Relaxed structures from a DFT study of Co on Te's site in free-standing monolayer 2H-MoTe2

They can include metastable forms and reference structures, such as a clean host or a free molecule. Learned potentials proposed many of the starting structures, and made any amorphous part.

A slab (CoMo36Te71, charge -1, net moment 2 μB), relaxed in rev-vdW-DF2:
108
Lattice="21.2289 0 0 -10.6145 18.3848 0 0 0 20" pbc="T T F"
Te -0.073 2.001 8.125
Te -1.795 5.242 8.075
Te -8.739 17.272 8.072
Te 17.671 2.059 8.194
Te -3.549 8.225 8.232
Te -7.034 14.262 8.231
Te 8.851 17.342 8.196
Te 3.457 2.043 8.266
Te 7.043 2.045 8.295
Te 10.601 2.048 8.316
Te 14.15 2.053 8.288
Te 1.729 5.036 8.268
Te 5.259 5.079 8.314
Te 8.81 5.096 8.313
Te 12.359 5.102 8.293
Te 15.907 5.116 8.255
Te 3.524 8.141 8.296
Te 7.049 8.146 8.314
Te 0.013 8.204 8.253
Te 10.587 8.156 8.302
Te 14.137 8.174 8.266
Te -5.294 11.242 8.258
Te 1.79 11.249 8.288
Te 5.306 11.221 8.316
Te 8.828 11.217 8.293
Te 12.378 11.221 8.266
Te -1.746 11.263 8.257
Te -3.501 14.303 8.256
Te 0.032 14.317 8.292
Te 3.562 14.311 8.301
Te 7.085 14.293 8.289
Te 10.614 14.284 8.255
Te -5.271 17.357 8.252
Te -1.746 17.374 8.287
Te 1.792 17.378 8.301
Te 5.344 17.385 8.307
Mo -1.799 3.251 9.891
Mo -10.46 18.266 9.891
Mo 1.572 2.948 10.04
Mo -0.058 6.124 10.013
Mo -3.521 6.168 10.012
Mo -8.8 15.315 10.011
Mo -7.109 18.337 10.011
Mo 14.176 0.022 10.105
Mo 17.772 0.05 10.066
Mo 5.239 3.023 10.098
Mo 8.811 3.056 10.119
Mo 12.389 3.069 10.11
Mo 15.954 3.07 10.059
Mo 3.469 6.09 10.099
Mo 7.037 6.105 10.124
Mo 10.593 6.115 10.113
Mo 14.142 6.138 10.076
Mo -5.312 9.203 10.065
Mo -1.773 9.219 10.054
Mo 1.77 9.2 10.089
Mo 5.282 9.167 10.12
Mo 8.824 9.182 10.113
Mo 12.376 9.188 10.086
Mo -7.069 12.247 10.065
Mo 10.617 12.244 10.076
Mo -3.52 12.266 10.069
Mo 0.013 12.265 10.09
Mo 3.543 12.269 10.112
Mo 7.084 12.26 10.11
Mo -5.285 15.302 10.052
Mo -1.755 15.327 10.089
Mo 1.797 15.336 10.109
Mo 5.337 15.331 10.105
Mo 8.868 15.349 10.06
Mo -3.53 18.382 10.088
Mo 0.013 18.382 10.111
Co -0.617 1.683 11.136
Te 1.627 4.987 11.849
Te -1.769 5.115 11.841
Te 15.957 5.129 11.845
Te 10.653 14.32 11.845
Te -8.835 17.358 11.841
Te -5.335 17.357 11.849
Te 3.365 1.978 11.85
Te 7.018 2.024 11.913
Te 10.61 2.045 11.914
Te 14.204 2.068 11.902
Te 17.838 2.117 11.856
Te 5.231 5.063 11.911
Te 8.818 5.094 11.928
Te 12.392 5.114 11.909
Te -0.019 8.149 11.851
Te 3.493 8.13 11.914
Te -3.533 8.176 11.857
Te 7.052 8.153 11.928
Te 10.61 8.169 11.909
Te 14.159 8.176 11.886
Te -5.297 11.241 11.874
Te -1.765 11.238 11.885
Te 1.769 11.235 11.908
Te 5.308 11.231 11.915
Te 8.856 11.24 11.91
Te 12.391 11.238 11.886
Te -7.069 14.301 11.856
Te -3.533 14.301 11.884
Te 0.013 14.307 11.9
Te 3.567 14.317 11.92
Te 7.125 14.333 11.903
Te -1.77 17.363 11.907
Te 1.799 17.38 11.919
Te 5.382 17.408 11.88
Te 8.984 17.46 11.856

A slab (CoMo81Te161, charge -1, net moment 2 μB), relaxed in r2SCAN+rVV10:
243
Lattice="31.8562 0 0 -15.9281 27.5883 0 0 0 20" pbc="T T F"
Te -0.074 2.001 8.14
Te -1.803 5.26 8.068
Te -14.043 26.461 8.067
Te 28.297 2.062 8.179
Te -3.563 8.248 8.233
Te 0 8.22 8.246
Te -12.336 23.444 8.233
Te -10.578 26.544 8.246
Te 14.165 26.541 8.18
Te 3.459 2.037 8.257
Te 7.042 2.04 8.3
Te 10.598 2.043 8.334
Te 14.149 2.045 8.342
Te 17.696 2.046 8.34
Te 21.242 2.047 8.327
Te 24.781 2.055 8.284
Te 1.724 5.042 8.257
Te 5.257 5.079 8.317
Te 8.811 5.096 8.337
Te 12.362 5.102 8.346
Te 15.91 5.105 8.344
Te 19.455 5.107 8.328
Te 22.994 5.111 8.296
Te 26.535 5.126 8.253
Te 3.518 8.144 8.3
Te 7.049 8.148 8.337
Te 10.59 8.158 8.35
Te 14.134 8.163 8.347
Te 17.678 8.167 8.334
Te 21.221 8.174 8.313
Te 24.759 8.194 8.273
Te 5.299 11.222 8.334
Te 8.83 11.221 8.346
Te 12.367 11.224 8.347
Te 15.908 11.228 8.337
Te 19.452 11.235 8.32
Te 22.996 11.249 8.3
Te -5.319 11.276 8.279
Te -1.768 11.285 8.267
Te 1.775 11.258 8.296
Te -7.078 14.318 8.296
Te -3.532 14.331 8.294
Te 0.012 14.329 8.306
Te 3.548 14.312 8.325
Te 7.075 14.296 8.342
Te 10.606 14.292 8.344
Te 14.142 14.291 8.334
Te 17.685 14.294 8.32
Te 21.232 14.302 8.308
Te -8.837 17.364 8.296
Te -5.293 17.379 8.302
Te -1.752 17.388 8.311
Te 1.787 17.385 8.326
Te 5.32 17.376 8.339
Te 8.85 17.368 8.34
Te 12.38 17.361 8.328
Te 15.919 17.356 8.313
Te 19.47 17.356 8.3
Te -10.592 20.41 8.279
Te -7.052 20.429 8.294
Te -3.516 20.442 8.311
Te 0.021 20.448 8.327
Te 3.558 20.447 8.336
Te 7.092 20.443 8.337
Te 10.624 20.438 8.327
Te 14.154 20.424 8.296
Te 17.706 20.411 8.273
Te -8.808 23.479 8.267
Te -5.282 23.5 8.306
Te -1.749 23.509 8.326
Te 1.789 23.511 8.336
Te 5.328 23.512 8.337
Te 8.866 23.512 8.319
Te 12.4 23.499 8.284
Te 15.936 23.482 8.253
Te -7.061 26.562 8.296
Te -3.529 26.57 8.325
Te 0.01 26.573 8.339
Te 3.553 26.574 8.337
Te 7.097 26.576 8.318
Te 10.652 26.586 8.3
Mo -1.811 3.275 9.861
Mo -15.766 27.448 9.86
Mo 28.4 0.049 10.032
Mo 1.579 2.955 10.019
Mo 26.585 3.071 10.037
Mo -0.066 6.136 9.987
Mo -3.522 6.186 9.993
Mo -1.785 9.233 10.039
Mo -14.101 24.51 9.993
Mo -10.594 24.492 10.039
Mo 14.183 24.554 10.037
Mo -12.416 27.528 9.987
Mo 14.16 -0.002 10.13
Mo 17.709 0.004 10.133
Mo 21.26 0.006 10.122
Mo 24.807 0.025 10.091
Mo 5.232 3.019 10.082
Mo 8.803 3.047 10.118
Mo 12.369 3.057 10.134
Mo 15.922 3.062 10.136
Mo 19.473 3.068 10.125
Mo 23.03 3.075 10.099
Mo 3.461 6.087 10.082
Mo 7.026 6.1 10.124
Mo 10.583 6.112 10.139
Mo 14.137 6.121 10.14
Mo 17.689 6.127 10.13
Mo 21.237 6.131 10.106
Mo 24.775 6.151 10.062
Mo -5.322 9.224 10.059
Mo 1.757 9.203 10.075
Mo 5.271 9.165 10.118
Mo 8.815 9.175 10.139
Mo 12.364 9.182 10.142
Mo 15.911 9.187 10.133
Mo 19.457 9.194 10.115
Mo 23.004 9.204 10.089
Mo 7.063 12.249 10.134
Mo 10.6 12.248 10.14
Mo -7.084 12.277 10.087
Mo -3.539 12.283 10.076
Mo -0.004 12.276 10.085
Mo 3.528 12.264 10.113
Mo 14.142 12.252 10.133
Mo 17.687 12.255 10.119
Mo 21.231 12.261 10.103
Mo -8.846 15.328 10.095
Mo -5.305 15.336 10.093
Mo -1.765 15.342 10.098
Mo 1.776 15.337 10.114
Mo 5.309 15.329 10.13
Mo 8.843 15.323 10.136
Mo 12.381 15.321 10.13
Mo 15.921 15.319 10.116
Mo 19.464 15.321 10.103
Mo -10.608 18.38 10.087
Mo -7.069 18.391 10.093
Mo -3.527 18.399 10.103
Mo 0.012 18.402 10.117
Mo 3.55 18.402 10.129
Mo 7.088 18.4 10.133
Mo 10.624 18.395 10.126
Mo 14.158 18.392 10.107
Mo 17.702 18.385 10.089
Mo -12.37 21.432 10.059
Mo -8.83 21.447 10.076
Mo 15.945 21.446 10.062
Mo -5.294 21.455 10.098
Mo -1.756 21.463 10.117
Mo 1.786 21.467 10.128
Mo 5.327 21.468 10.131
Mo 8.866 21.474 10.122
Mo 12.409 21.473 10.099
Mo -7.068 24.512 10.085
Mo -3.527 24.523 10.114
Mo 0.014 24.527 10.128
Mo 3.557 24.533 10.131
Mo 7.108 24.54 10.12
Mo 10.656 24.536 10.091
Mo -8.849 27.574 10.075
Mo -5.313 27.577 10.113
Co -0.556 1.721 11.123
Te 3.359 1.967 11.813
Te 28.474 2.12 11.804
Te 1.613 4.991 11.813
Te -1.772 5.131 11.802
Te 26.591 5.133 11.81
Te -3.539 8.187 11.828
Te -0.032 8.153 11.818
Te -12.377 23.495 11.828
Te 15.971 23.528 11.81
Te -10.652 26.549 11.819
Te -14.14 26.554 11.802
Te 10.708 26.618 11.845
Te 14.303 26.666 11.804
Te 7.002 2.012 11.886
Te 10.58 2.029 11.911
Te 14.146 2.039 11.926
Te 17.706 2.048 11.925
Te 21.27 2.057 11.906
Te 24.846 2.073 11.874
Te 5.213 5.053 11.886
Te 8.794 5.081 11.92
Te 12.36 5.096 11.931
Te 15.92 5.106 11.928
Te 19.478 5.113 11.914
Te 23.036 5.123 11.884
Te 3.474 8.123 11.886
Te 7.027 8.141 11.92
Te 10.585 8.155 11.933
Te 14.141 8.165 11.932
Te 17.695 8.173 11.92
Te 21.246 8.178 11.895
Te 24.79 8.183 11.866
Te -5.307 11.25 11.868
Te -1.777 11.242 11.865
Te 1.747 11.229 11.887
Te 5.277 11.214 11.911
Te 8.823 11.222 11.931
Te 12.372 11.23 11.932
Te 15.921 11.236 11.922
Te 19.468 11.24 11.906
Te 23.012 11.243 11.886
Te -7.075 14.31 11.887
Te -3.537 14.31 11.884
Te -0.003 14.306 11.893
Te 3.532 14.301 11.914
Te 7.069 14.297 11.926
Te 10.612 14.3 11.928
Te 14.155 14.303 11.92
Te 17.698 14.305 11.906
Te 21.241 14.307 11.893
Te -8.842 17.371 11.887
Te -5.303 17.374 11.891
Te -1.764 17.375 11.901
Te 1.775 17.375 11.914
Te 5.316 17.375 11.924
Te 8.857 17.376 11.925
Te 12.398 17.377 11.915
Te 15.936 17.376 11.895
Te 19.473 17.373 11.886
Te -10.609 20.433 11.868
Te -7.073 20.435 11.884
Te -3.533 20.438 11.901
Te 0.01 20.442 11.914
Te 3.555 20.446 11.923
Te 17.712 20.443 11.866
Te 7.102 20.451 11.922
Te 10.647 20.457 11.906
Te 14.185 20.454 11.884
Te -8.85 23.494 11.865
Te -5.31 23.498 11.893
Te -1.763 23.503 11.914
Te 1.786 23.51 11.923
Te 5.34 23.519 11.918
Te 8.895 23.531 11.905
Te 12.449 23.546 11.874
Te -7.1 26.552 11.887
Te -3.547 26.561 11.914
Te 0.007 26.569 11.923
Te 3.564 26.578 11.922
Te 7.129 26.591 11.905

A slab (CoMo36Te71, charge -2, net moment 3 μB), relaxed in r2SCAN+rVV10:
108
Lattice="21.2375 0 0 -10.6187 18.3922 0 0 0 20" pbc="T T F"
Te 3.656 2.004 8.117
Te 17.582 2.004 8.118
Te 0 2.094 8.192
Te -1.788 5.123 8.189
Te 1.788 5.123 8.189
Te -5.267 17.343 8.247
Te 5.267 17.343 8.247
Te -8.831 17.405 8.231
Te 8.831 17.405 8.23
Te 7.121 2.028 8.256
Te 10.619 2.031 8.277
Te 14.117 2.028 8.256
Te 5.319 5.109 8.267
Te 8.856 5.113 8.28
Te 12.381 5.113 8.28
Te 15.919 5.109 8.267
Te -3.548 8.177 8.272
Te 0 8.162 8.272
Te 3.548 8.177 8.272
Te 7.084 8.187 8.293
Te 10.619 8.192 8.303
Te 14.153 8.187 8.293
Te -5.315 11.243 8.301
Te -1.77 11.226 8.284
Te 1.77 11.226 8.284
Te 5.315 11.243 8.301
Te 8.854 11.265 8.304
Te 12.384 11.265 8.304
Te -7.081 14.318 8.281
Te -3.53 14.284 8.28
Te 0 14.28 8.283
Te 3.53 14.284 8.28
Te 7.081 14.318 8.282
Te 10.619 14.351 8.298
Te -1.752 17.343 8.263
Te 1.752 17.343 8.263
Mo 1.946 3.03 9.899
Mo 19.292 3.03 9.899
Mo 3.604 0.034 10.007
Mo 17.634 0.033 10.007
Mo -0.001 0.071 9.979
Mo 5.325 3.029 10.022
Mo 15.912 3.029 10.022
Mo -3.523 6.123 10.039
Mo 0 6.084 10.021
Mo 3.524 6.123 10.039
Mo -3.508 18.371 10.05
Mo 3.508 18.371 10.05
Mo 8.859 3.062 10.066
Mo 12.379 3.062 10.067
Mo 7.087 6.131 10.068
Mo 10.619 6.133 10.081
Mo 14.15 6.131 10.068
Mo -5.305 9.191 10.084
Mo -1.774 9.181 10.069
Mo 1.774 9.181 10.069
Mo 5.305 9.191 10.084
Mo 8.846 9.214 10.092
Mo 12.391 9.214 10.092
Mo 0 12.24 10.079
Mo -7.08 12.283 10.09
Mo -3.53 12.252 10.083
Mo 3.529 12.252 10.083
Mo 7.08 12.283 10.09
Mo 10.619 12.298 10.092
Mo -5.293 15.319 10.066
Mo -1.764 15.312 10.072
Mo 1.764 15.312 10.072
Mo 5.293 15.319 10.066
Mo -8.831 15.382 10.062
Mo 8.831 15.383 10.062
Mo 0 18.37 10.066
Co 0.001 2.36 11.184
Te 3.527 2.025 11.826
Te 7.075 2.029 11.839
Te 14.162 2.029 11.839
Te 17.71 2.025 11.826
Te -1.744 4.979 11.793
Te 1.744 4.979 11.792
Te 5.292 5.078 11.82
Te 15.945 5.078 11.821
Te 0 8.112 11.832
Te -5.302 17.38 11.832
Te 5.302 17.38 11.832
Te -8.864 17.511 11.805
Te 8.863 17.511 11.806
Te 10.619 2.03 11.858
Te 8.845 5.102 11.866
Te 12.392 5.102 11.866
Te -3.527 8.135 11.862
Te 3.527 8.135 11.862
Te 7.074 8.167 11.873
Te 10.619 8.181 11.876
Te 14.163 8.167 11.873
Te -5.308 11.241 11.874
Te -1.767 11.212 11.873
Te 1.766 11.212 11.873
Te 5.308 11.241 11.874
Te 8.851 11.268 11.883
Te 12.386 11.268 11.883
Te -3.536 14.3 11.869
Te 0 14.288 11.867
Te 3.536 14.3 11.869
Te -7.086 14.35 11.868
Te 7.086 14.35 11.868
Te 10.619 14.387 11.854
Te -1.766 17.358 11.863
Te 1.766 17.357 11.863

A slab (CoMo36Te71, charge -2, net moment 3 μB), relaxed in rev-vdW-DF2:
108
Lattice="21.2289 0 0 -10.6145 18.3848 0 0 0 20" pbc="T T F"
Te 3.678 1.992 8.073
Te 17.552 1.992 8.073
Te 0.001 2.123 8.129
Te 7.131 2.02 8.241
Te 14.098 2.02 8.24
Te -1.795 5.108 8.194
Te 1.795 5.109 8.193
Te 10.614 2.024 8.263
Te 5.321 5.112 8.257
Te 8.854 5.116 8.274
Te 12.375 5.117 8.274
Te 15.908 5.112 8.256
Te 0 8.123 8.303
Te -3.548 8.164 8.292
Te 3.548 8.165 8.291
Te 7.084 8.192 8.297
Te 10.615 8.198 8.307
Te 14.146 8.192 8.297
Te -5.319 11.24 8.319
Te -1.77 11.204 8.303
Te 1.77 11.204 8.303
Te 5.319 11.24 8.319
Te 8.854 11.268 8.32
Te 12.375 11.268 8.321
Te -7.095 14.326 8.302
Te -3.534 14.268 8.291
Te 0 14.258 8.296
Te 3.534 14.268 8.29
Te 7.095 14.326 8.303
Te 10.614 14.357 8.317
Te -5.277 17.33 8.253
Te -1.752 17.324 8.26
Te 1.752 17.323 8.26
Te 5.277 17.329 8.252
Te -8.875 17.436 8.272
Te 8.874 17.435 8.27
Mo 1.961 2.991 9.889
Mo 19.27 2.989 9.89
Mo 3.585 0.054 10.014
Mo 17.644 0.053 10.014
Mo -0.002 0.214 10.032
Mo 5.331 3.029 10.014
Mo 15.898 3.03 10.014
Mo 8.861 3.06 10.069
Mo 12.369 3.06 10.068
Mo 0.001 6.029 10.06
Mo 3.525 6.093 10.059
Mo 7.084 6.13 10.079
Mo 10.614 6.133 10.091
Mo 14.146 6.13 10.078
Mo 17.703 6.092 10.058
Mo -1.77 9.157 10.104
Mo 1.771 9.157 10.104
Mo 5.31 9.182 10.113
Mo 8.843 9.211 10.116
Mo 12.386 9.211 10.116
Mo 15.919 9.182 10.112
Mo -3.528 12.24 10.113
Mo 0 12.219 10.11
Mo 3.528 12.241 10.113
Mo -7.085 12.286 10.122
Mo 7.085 12.285 10.122
Mo 10.614 12.305 10.126
Mo -5.294 15.313 10.09
Mo -1.767 15.3 10.092
Mo 1.767 15.299 10.092
Mo 5.293 15.313 10.09
Mo -8.845 15.4 10.1
Mo 8.845 15.401 10.099
Mo -3.508 18.362 10.056
Mo 0 18.36 10.073
Mo 3.508 18.363 10.056
Co 0.001 2.764 11.131
Te 3.551 2.035 11.844
Te 17.677 2.034 11.844
Te 5.304 5.062 11.846
Te 15.925 5.062 11.846
Te -8.875 17.549 11.842
Te 8.873 17.549 11.844
Te 7.078 2.03 11.853
Te 10.615 2.027 11.877
Te 14.151 2.03 11.853
Te -1.753 4.932 11.85
Te 1.753 4.933 11.851
Te 8.844 5.096 11.886
Te 12.385 5.096 11.886
Te -3.531 8.109 11.899
Te 0 8.075 11.877
Te 3.531 8.109 11.9
Te 7.077 8.157 11.911
Te 10.615 8.173 11.911
Te 14.153 8.156 11.911
Te -5.311 11.234 11.915
Te -1.767 11.194 11.918
Te 1.767 11.194 11.918
Te 5.311 11.234 11.915
Te 8.85 11.263 11.927
Te 12.379 11.263 11.927
Te -3.536 14.293 11.908
Te 0 14.277 11.9
Te 3.536 14.293 11.908
Te -7.089 14.358 11.91
Te 7.088 14.358 11.91
Te 10.614 14.392 11.91
Te -5.31 17.385 11.853
Te -1.766 17.351 11.887
Te 1.766 17.351 11.887
Te 5.309 17.385 11.853

A slab (CoMo81Te161, charge -2, net moment 3 μB), relaxed in r2SCAN+rVV10:
243
Lattice="31.8562 0 0 -15.9281 27.5883 0 0 0 20" pbc="T T F"
Te 3.669 2.002 8.083
Te 28.187 2.002 8.083
Te 7.142 2.027 8.234
Te 24.715 2.027 8.234
Te 0 2.097 8.157
Te -1.789 5.124 8.162
Te 1.789 5.125 8.161
Te 5.323 5.109 8.243
Te 26.533 5.109 8.243
Te -10.56 26.54 8.225
Te 10.56 26.54 8.225
Te -14.138 26.607 8.204
Te 14.138 26.606 8.204
Te 10.649 2.033 8.277
Te 14.168 2.036 8.294
Te 17.688 2.036 8.294
Te 21.207 2.033 8.277
Te 8.868 5.111 8.268
Te 12.399 5.112 8.297
Te 15.928 5.112 8.305
Te 19.458 5.112 8.297
Te 22.988 5.111 8.269
Te -3.545 8.18 8.258
Te 0 8.167 8.26
Te 3.545 8.18 8.258
Te 7.083 8.183 8.285
Te 10.624 8.185 8.306
Te 14.161 8.186 8.316
Te 17.696 8.186 8.316
Te 21.233 8.185 8.307
Te 24.773 8.183 8.286
Te -5.31 11.242 8.309
Te -1.769 11.239 8.295
Te 1.769 11.239 8.294
Te 5.309 11.242 8.308
Te 8.851 11.25 8.317
Te 12.39 11.256 8.326
Te 15.928 11.257 8.33
Te 19.466 11.256 8.326
Te 23.005 11.25 8.317
Te -7.079 14.309 8.327
Te -3.539 14.301 8.321
Te 0 14.3 8.319
Te 3.539 14.302 8.32
Te 7.079 14.309 8.327
Te 10.62 14.319 8.332
Te 14.159 14.326 8.334
Te 17.697 14.325 8.334
Te 21.236 14.319 8.332
Te -8.848 17.376 8.328
Te -5.306 17.363 8.327
Te -1.768 17.358 8.325
Te 1.768 17.358 8.325
Te 5.306 17.363 8.327
Te 8.848 17.376 8.328
Te 12.391 17.39 8.328
Te 15.928 17.396 8.329
Te 19.466 17.39 8.328
Te -10.617 20.446 8.312
Te -7.068 20.424 8.312
Te -3.531 20.418 8.318
Te 0 20.416 8.32
Te 3.531 20.418 8.318
Te 7.068 20.424 8.312
Te 10.617 20.446 8.312
Te 14.16 20.467 8.311
Te 17.696 20.467 8.31
Te -12.383 23.52 8.27
Te -8.822 23.484 8.281
Te -5.287 23.479 8.297
Te -1.761 23.479 8.306
Te 1.762 23.479 8.306
Te 5.288 23.479 8.297
Te 8.822 23.484 8.281
Te 12.383 23.52 8.27
Te 15.928 23.553 8.281
Te -7.034 26.542 8.259
Te -3.518 26.547 8.29
Te 0 26.549 8.299
Te 3.518 26.547 8.29
Te 7.034 26.542 8.259
Mo -0.001 0.083 9.949
Mo 1.956 3.025 9.864
Mo 29.9 3.024 9.864
Mo 3.613 0.038 9.977
Mo 28.243 0.037 9.977
Mo 5.337 3.027 9.993
Mo 26.52 3.027 9.994
Mo -3.523 6.12 10.017
Mo 0 6.079 9.998
Mo 3.523 6.12 10.017
Mo -14.139 24.589 10.042
Mo 14.139 24.589 10.042
Mo -8.802 27.57 10.032
Mo 8.802 27.569 10.032
Mo 8.875 3.062 10.055
Mo 12.402 3.06 10.083
Mo 15.928 3.06 10.092
Mo 19.454 3.06 10.083
Mo 22.981 3.062 10.055
Mo 7.091 6.123 10.053
Mo 10.622 6.128 10.084
Mo 14.16 6.133 10.099
Mo 17.696 6.133 10.099
Mo 21.234 6.128 10.084
Mo 24.765 6.123 10.053
Mo -5.302 9.183 10.08
Mo -1.775 9.18 10.062
Mo 1.775 9.18 10.062
Mo 5.302 9.183 10.08
Mo 8.846 9.198 10.096
Mo 12.389 9.203 10.109
Mo 15.928 9.205 10.114
Mo 19.467 9.203 10.109
Mo 23.01 9.198 10.096
Mo 0 12.247 10.098
Mo -7.077 12.26 10.111
Mo -3.533 12.252 10.103
Mo 3.533 12.252 10.102
Mo 7.077 12.26 10.111
Mo 10.617 12.27 10.119
Mo 14.158 12.277 10.124
Mo 17.698 12.277 10.124
Mo 21.239 12.27 10.119
Mo -8.846 15.334 10.123
Mo -5.305 15.321 10.12
Mo -1.769 15.317 10.117
Mo 1.769 15.317 10.117
Mo 5.305 15.321 10.12
Mo 8.846 15.334 10.123
Mo 12.388 15.346 10.125
Mo 19.468 15.346 10.125
Mo 15.928 15.351 10.126
Mo -10.616 18.409 10.116
Mo -7.072 18.392 10.117
Mo -3.534 18.382 10.119
Mo 0 18.379 10.12
Mo 3.534 18.382 10.119
Mo 7.072 18.392 10.118
Mo 10.616 18.409 10.116
Mo 14.158 18.425 10.116
Mo 17.699 18.425 10.116
Mo -5.298 21.447 10.105
Mo -1.765 21.445 10.111
Mo 1.765 21.444 10.111
Mo 5.298 21.447 10.105
Mo -12.385 21.493 10.091
Mo -8.834 21.459 10.096
Mo 8.834 21.459 10.096
Mo 12.385 21.493 10.091
Mo 15.928 21.509 10.09
Mo -10.594 24.524 10.052
Mo -7.055 24.515 10.075
Mo -3.526 24.51 10.093
Mo 0 24.51 10.1
Mo 3.526 24.51 10.093
Mo 7.055 24.515 10.075
Mo 10.594 24.524 10.053
Mo -5.288 27.574 10.071
Mo -1.762 27.579 10.09
Mo 1.763 27.579 10.09
Mo 5.288 27.574 10.071
Co 0 2.397 11.149
Te 3.536 2.027 11.794
Te 7.079 2.031 11.819
Te 24.777 2.031 11.819
Te 28.32 2.027 11.794
Te -1.742 4.964 11.766
Te 1.742 4.965 11.766
Te 5.289 5.068 11.797
Te 26.567 5.068 11.798
Te 0 8.098 11.819
Te 15.928 23.608 11.841
Te -10.608 26.59 11.811
Te 10.608 26.59 11.812
Te -14.173 26.725 11.776
Te 14.172 26.725 11.776
Te 10.62 2.034 11.862
Te 14.159 2.036 11.883
Te 17.697 2.036 11.883
Te 21.236 2.034 11.863
Te 8.839 5.094 11.859
Te 12.384 5.101 11.881
Te 15.928 5.104 11.889
Te 19.472 5.101 11.881
Te 23.017 5.094 11.859
Te -3.521 8.118 11.853
Te 3.521 8.118 11.852
Te 7.066 8.147 11.868
Te 24.791 8.147 11.868
Te 10.611 8.165 11.887
Te 14.156 8.172 11.899
Te 17.7 8.172 11.9
Te 21.246 8.165 11.887
Te -5.299 11.212 11.889
Te -1.765 11.198 11.881
Te 1.765 11.198 11.881
Te 5.299 11.212 11.889
Te 8.842 11.23 11.902
Te 12.385 11.243 11.909
Te 15.928 11.247 11.912
Te 19.471 11.243 11.909
Te 23.014 11.23 11.902
Te -7.075 14.298 11.911
Te -3.535 14.284 11.907
Te 0 14.279 11.903
Te 3.535 14.284 11.907
Te 7.075 14.298 11.911
Te 10.617 14.314 11.914
Te 14.158 14.324 11.917
Te 17.698 14.324 11.917
Te 21.239 14.314 11.914
Te -8.849 17.384 11.912
Te -5.307 17.365 11.913
Te -1.768 17.356 11.914
Te 1.768 17.356 11.914
Te 5.307 17.365 11.913
Te 8.849 17.383 11.912
Te 12.391 17.402 11.911
Te 15.928 17.409 11.91
Te 19.466 17.402 11.911
Te -7.076 20.443 11.901
Te -3.537 20.43 11.907
Te 0 20.426 11.909
Te 3.537 20.43 11.907
Te 7.076 20.443 11.901
Te -10.622 20.472 11.892
Te 10.622 20.472 11.892
Te 14.162 20.496 11.89
Te 17.695 20.496 11.889
Te -8.843 23.52 11.869
Te -5.304 23.501 11.886
Te -1.768 23.494 11.897
Te 1.768 23.494 11.897
Te 5.304 23.501 11.886
Te 8.843 23.52 11.869
Te -12.395 23.572 11.856
Te 12.395 23.572 11.856
Te -7.069 26.566 11.859
Te -3.535 26.56 11.88
Te 0 26.559 11.888
Te 3.535 26.56 11.88
Te 7.07 26.566 11.859
